Relaxed structures: In0.5Ga0.5Sb/In0.0625Al0.4375Ga0.5As0.25Sb0.75 on In0.25Al0.75Sb(001)

Each layer is strained to the substrate's lattice, and an alloy is one quasirandom cell.

Bulk In0.0625Al0.4375Ga0.5As0.25Sb0.75, strained in its (001) plane (7 Al, 4 As, 8 Ga, 1 In and 12 Sb atoms), relaxed in r2SCAN+rVV10:
32
Lattice="8.8459 0 0 0 8.8459 0 0 0 11.6565" pbc="T T T"
Al 8.8 4.532 0.638
Ga 4.455 4.411 0.73
Al 8.704 8.752 0.722
Al 4.564 0.005 0.807
Sb 6.641 4.426 2.189
Sb 2.198 4.454 2.16
Sb 2.196 8.815 2.152
As 6.654 8.835 2.175
Ga 6.654 2.111 3.546
Ga 6.638 6.727 3.573
Al 2.201 2.204 3.663
Ga 2.22 6.64 3.699
Sb 4.499 2.192 5.108
Sb 8.78 2.193 5.108
Sb 8.799 6.646 5.123
Sb 4.482 6.653 5.127
Al 8.708 0.005 6.633
Ga 4.576 4.43 6.606
Ga 8.706 4.413 6.579
Ga 4.56 8.838 6.634
Sb 2.212 0.07 7.945
Sb 2.201 4.363 7.942
As 6.661 4.437 8.041
As 6.647 8.831 8.059
Al 6.646 2.218 9.318
Ga 6.701 6.625 9.418
Al 2.21 2.204 9.49
In 2.105 6.652 9.56
Sb 4.476 2.202 10.905
Sb 8.798 2.201 10.914
Sb 4.537 6.638 10.969
As 8.688 6.658 10.97

A superlattice of the two layers (11 Al, 5 As, 24 Ga, 13 In and 43 Sb atoms), relaxed in r2SCAN:
96
Lattice="8.8459 0 0 0 8.8459 0 0 0 36.6245" pbc="T T T"
Ga 4.462 4.429 0.724
Ga 8.803 4.446 0.74
Ga 4.439 8.836 0.787
In 8.839 8.829 0.873
Sb 2.215 4.425 2.171
Sb 6.625 4.492 2.288
Sb 2.343 0.004 2.372
Sb 6.511 8.765 2.429
Ga 6.582 6.585 3.927
In 2.262 2.279 3.972
In 6.592 2.251 3.985
In 2.255 6.572 3.967
Sb 8.731 6.624 5.468
Sb 0.008 2.211 5.608
Sb 4.533 6.52 5.606
Sb 4.424 2.325 5.739
In 8.808 4.465 7.241
In 4.459 8.805 7.246
In 8.802 8.795 7.236
Ga 4.466 4.466 7.267
Sb 2.309 4.53 8.785
Sb 6.54 4.428 8.899
Sb 2.206 8.737 8.893
Sb 6.632 0.003 9.007
In 2.244 2.246 10.422
Ga 6.598 2.253 10.443
Ga 2.248 6.596 10.426
Ga 6.603 6.601 10.436
Sb 0.004 6.526 11.865
Sb 8.747 2.325 11.969
Sb 4.425 6.626 11.978
Sb 4.52 2.217 12.078
Ga 4.446 4.456 13.536
Ga 8.818 4.463 13.52
Ga 4.467 8.812 13.514
In 8.803 8.813 13.481
Sb 2.297 0.005 15.003
Sb 2.205 4.426 14.987
Sb 6.636 4.532 15.066
Sb 6.55 8.738 15.142
In 2.23 2.207 16.7
In 6.621 2.236 16.679
In 2.228 6.646 16.695
Ga 6.612 6.611 16.713
Sb 4.512 6.633 18.326
Sb 8.752 6.661 18.288
Sb 4.437 2.213 18.411
Sb 8.838 2.188 18.378
Al 0 4.447 19.784
Ga 4.432 4.448 19.826
Al 4.543 8.824 19.884
Al 8.731 8.826 19.882
Sb 6.635 4.428 21.275
Sb 2.219 4.45 21.314
Sb 2.217 8.817 21.296
As 6.635 8.838 21.27
Ga 6.627 2.116 22.65
Ga 6.643 6.727 22.67
Al 2.224 2.202 22.802
Ga 2.218 6.642 22.833
Sb 4.503 2.192 24.248
Sb 8.773 2.193 24.201
Sb 8.793 6.646 24.238
Sb 4.491 6.651 24.24
Al 8.705 0.01 25.735
Ga 4.579 4.435 25.729
Ga 8.703 4.408 25.686
Ga 4.565 8.832 25.753
Sb 2.206 0.067 27.053
Sb 2.197 4.363 27.056
As 6.664 4.437 27.153
As 6.653 8.83 27.165
Al 6.648 2.213 28.415
Ga 6.706 6.628 28.523
Al 2.205 2.199 28.598
In 2.098 6.652 28.674
Sb 4.482 2.192 29.995
Sb 8.788 2.199 30.017
Sb 4.544 6.645 30.072
As 8.68 6.657 30.084
Al 8.785 4.527 31.399
Ga 4.466 4.403 31.463
Al 8.692 8.755 31.484
Al 4.572 0.01 31.571
Sb 2.208 4.442 32.868
Sb 2.19 8.82 32.884
Sb 6.627 4.419 32.963
As 6.655 8.841 32.963
Ga 6.651 2.116 34.354
Al 2.202 2.211 34.382
Ga 2.23 6.627 34.388
Ga 6.618 6.723 34.351
Sb 8.837 6.593 35.822
Sb 4.454 2.182 35.876
Sb 8.823 2.259 35.868
Sb 4.434 6.66 35.88
